Relaxed structures from a DFT study of these cases:
- a parallel bilayer of BN in Ab Bc stacking; under a vertical pressure of 8 GPa, sites lettered from the bottom, anions in capitals
- a parallel bilayer of BN midway between Ab Bc and Ab Ca stacking; under a vertical pressure of 8 GPa, sites lettered from the bottom, anions in capitals
- a parallel bilayer of BN in Ab Ab stacking; under a vertical pressure of 8 GPa, sites lettered from the bottom, anions in capitals
- a parallel bilayer of BN sliding from Ab Bc to Ab Ca stacking; under a vertical pressure of 8 GPa, sites lettered from the bottom, anions in capitals
- a parallel bilayer of BN with its upper layer shifted 1/6 of the cell's long diagonal from Ab Ab stacking; under a vertical pressure of 8 GPa, sites lettered from the bottom, anions in capitals
- a parallel bilayer of BN with its upper layer shifted 5/12 of the cell's long diagonal from Ab Ab stacking; under a vertical pressure of 8 GPa, sites lettered from the bottom, anions in capitals

They can include metastable forms, forms that only their symmetry keeps from distorting, and reference structures, such as a clean host or a free molecule. Many lattices were held, and may come from another functional.

A free-standing sheet (2 B and 2 N atoms), relaxed in r2SCAN+rVV10 under a vertical pressure of 8 GPa:
4
Lattice="2.1632 -1.2489 0 2.1632 1.2489 0 0 0 18" pbc="T T F"
N 0 0 7.423
B 1.442 0 7.424
N 0 0 10.577
B 1.442 0 10.576

A free-standing sheet (2 B and 2 N atoms), relaxed in r2SCAN+rVV10 with the layers' lateral shift held under a vertical pressure of 8 GPa:
4
Lattice="2.1632 -1.2489 0 2.1632 1.2489 0 0 0 18" pbc="T T F"
B 1.443 0 7.483
N 4.326 0 7.482
N 0.722 0 10.518
B 2.162 0 10.517

A free-standing sheet (2 B and 2 N atoms), relaxed in r2SCAN+rVV10 under a vertical pressure of 8 GPa:
4
Lattice="2.1632 -1.2489 0 2.1632 1.2489 0 0 0 18" pbc="T T F"
N 0 0 7.54
B 1.442 0 7.543
N 1.442 0 10.459
B 2.884 0 10.458

A free-standing sheet (2 B and 2 N atoms), relaxed in r2SCAN+rVV10 with the layers' lateral shift held under a vertical pressure of 8 GPa:
4
Lattice="2.1632 -1.2489 0 2.1632 1.2489 0 0 0 18" pbc="T T F"
N 0 0 7.532
B 1.442 0 7.534
N 1.802 0 10.468
B 3.245 0 10.466

A free-standing sheet (2 B and 2 N atoms), relaxed in r2SCAN+rVV10 with the layers' lateral shift held under a vertical pressure of 8 GPa:
4
Lattice="2.1632 -1.2489 0 2.1632 1.2489 0 0 0 18" pbc="T T F"
N 0 0 7.525
B 1.442 0 7.527
N 2.163 0 10.475
B 3.606 0 10.473

A free-standing sheet (2 B and 2 N atoms), relaxed in rev-vdW-DF2 under a vertical pressure of 8 GPa:
4
Lattice="2.1726 -1.2544 0 2.1726 1.2544 0 0 0 18" pbc="T T F"
N 0 0 7.432
B 1.448 0 7.433
N 0 0 10.568
B 1.448 0 10.567

A free-standing sheet (2 B and 2 N atoms), relaxed in rev-vdW-DF2 with the layers' lateral shift held under a vertical pressure of 8 GPa:
4
Lattice="2.1726 -1.2544 0 2.1726 1.2544 0 0 0 18" pbc="T T F"
B 1.449 0 7.493
N 4.344 0 7.492
N 0.725 0 10.508
B 2.172 0 10.507

A free-standing sheet (2 B and 2 N atoms), relaxed in rev-vdW-DF2 under a vertical pressure of 8 GPa:
4
Lattice="2.1726 -1.2544 0 2.1726 1.2544 0 0 0 18" pbc="T T F"
N 0 0 7.551
B 1.448 0 7.554
N 1.448 0 10.448
B 2.897 0 10.447

A free-standing sheet (2 B and 2 N atoms), relaxed in rev-vdW-DF2 with the layers' lateral shift held under a vertical pressure of 8 GPa:
4
Lattice="2.1726 -1.2544 0 2.1726 1.2544 0 0 0 18" pbc="T T F"
N 0 0 7.543
B 1.448 0 7.545
N 1.81 0 10.457
B 3.259 0 10.456

A free-standing sheet (2 B and 2 N atoms), relaxed in rev-vdW-DF2 with the layers' lateral shift held under a vertical pressure of 8 GPa:
4
Lattice="2.1726 -1.2544 0 2.1726 1.2544 0 0 0 18" pbc="T T F"
N 0 0 7.536
B 1.449 0 7.538
N 2.172 0 10.464
B 3.621 0 10.462

A free-standing sheet (2 B and 2 N atoms), relaxed in optB86b-vdW under a vertical pressure of 8 GPa:
4
Lattice="2.1739 -1.2551 0 2.1739 1.2551 0 0 0 18" pbc="T T F"
N 0 0 7.435
B 1.449 0 7.435
N 0 0 10.565
B 1.449 0 10.565

A free-standing sheet (2 B and 2 N atoms), relaxed in optB86b-vdW with the layers' lateral shift held under a vertical pressure of 8 GPa:
4
Lattice="2.1739 -1.2551 0 2.1739 1.2551 0 0 0 18" pbc="T T F"
B 1.45 0 7.496
N 4.347 0 7.495
N 0.726 0 10.505
B 2.173 0 10.504

A free-standing sheet (2 B and 2 N atoms), relaxed in optB86b-vdW under a vertical pressure of 8 GPa:
4
Lattice="2.1739 -1.2551 0 2.1739 1.2551 0 0 0 18" pbc="T T F"
N 0 0 7.554
B 1.449 0 7.557
N 1.449 0 10.445
B 2.899 0 10.444

A free-standing sheet (2 B and 2 N atoms), relaxed in optB86b-vdW with the layers' lateral shift held under a vertical pressure of 8 GPa:
4
Lattice="2.1739 -1.2551 0 2.1739 1.2551 0 0 0 18" pbc="T T F"
N 0 0 7.546
B 1.449 0 7.549
N 1.811 0 10.453
B 3.261 0 10.452

A free-standing sheet (2 B and 2 N atoms), relaxed in optB86b-vdW with the layers' lateral shift held under a vertical pressure of 8 GPa:
4
Lattice="2.1739 -1.2551 0 2.1739 1.2551 0 0 0 18" pbc="T T F"
N 0 0 7.539
B 1.45 0 7.541
N 2.174 0 10.461
B 3.623 0 10.459

A free-standing sheet (2 B and 2 N atoms), relaxed in LDA under a vertical pressure of 8 GPa:
4
Lattice="2.156 -1.2447 0 2.156 1.2447 0 0 0 18" pbc="T T F"
N 0 0 7.448
B 1.437 0 7.45
N 0 0 10.552
B 1.437 0 10.55

A free-standing sheet (2 B and 2 N atoms), relaxed in LDA with the layers' lateral shift held under a vertical pressure of 8 GPa:
4
Lattice="2.156 -1.2447 0 2.156 1.2447 0 0 0 18" pbc="T T F"
B 1.438 0 7.517
N 4.311 0 7.514
N 0.72 0 10.486
B 2.155 0 10.484

A free-standing sheet (2 B and 2 N atoms), relaxed in LDA under a vertical pressure of 8 GPa:
4
Lattice="2.156 -1.2447 0 2.156 1.2447 0 0 0 18" pbc="T T F"
N 0 0 7.578
B 1.437 0 7.583
N 1.437 0 10.42
B 2.875 0 10.418

A free-standing sheet (2 B and 2 N atoms), relaxed in LDA with the layers' lateral shift held under a vertical pressure of 8 GPa:
4
Lattice="2.156 -1.2447 0 2.156 1.2447 0 0 0 18" pbc="T T F"
N 0 0 7.569
B 1.437 0 7.574
N 1.796 0 10.43
B 3.234 0 10.427

A free-standing sheet (2 B and 2 N atoms), relaxed in LDA with the layers' lateral shift held under a vertical pressure of 8 GPa:
4
Lattice="2.156 -1.2447 0 2.156 1.2447 0 0 0 18" pbc="T T F"
N 0 0 7.562
B 1.438 0 7.565
N 2.156 0 10.438
B 3.594 0 10.435

A free-standing sheet (2 B and 2 N atoms), relaxed in r2SCAN+rVV10 with the layers' lateral shift held under a vertical pressure of 8 GPa:
4
Lattice="2.1632 -1.2489 0 2.1632 1.2489 0 0 0 18" pbc="T T F"
N 2.163 -1.248 7.508
B 1.442 -0.001 7.509
N 2.163 0.312 10.492
B 3.606 0.313 10.491
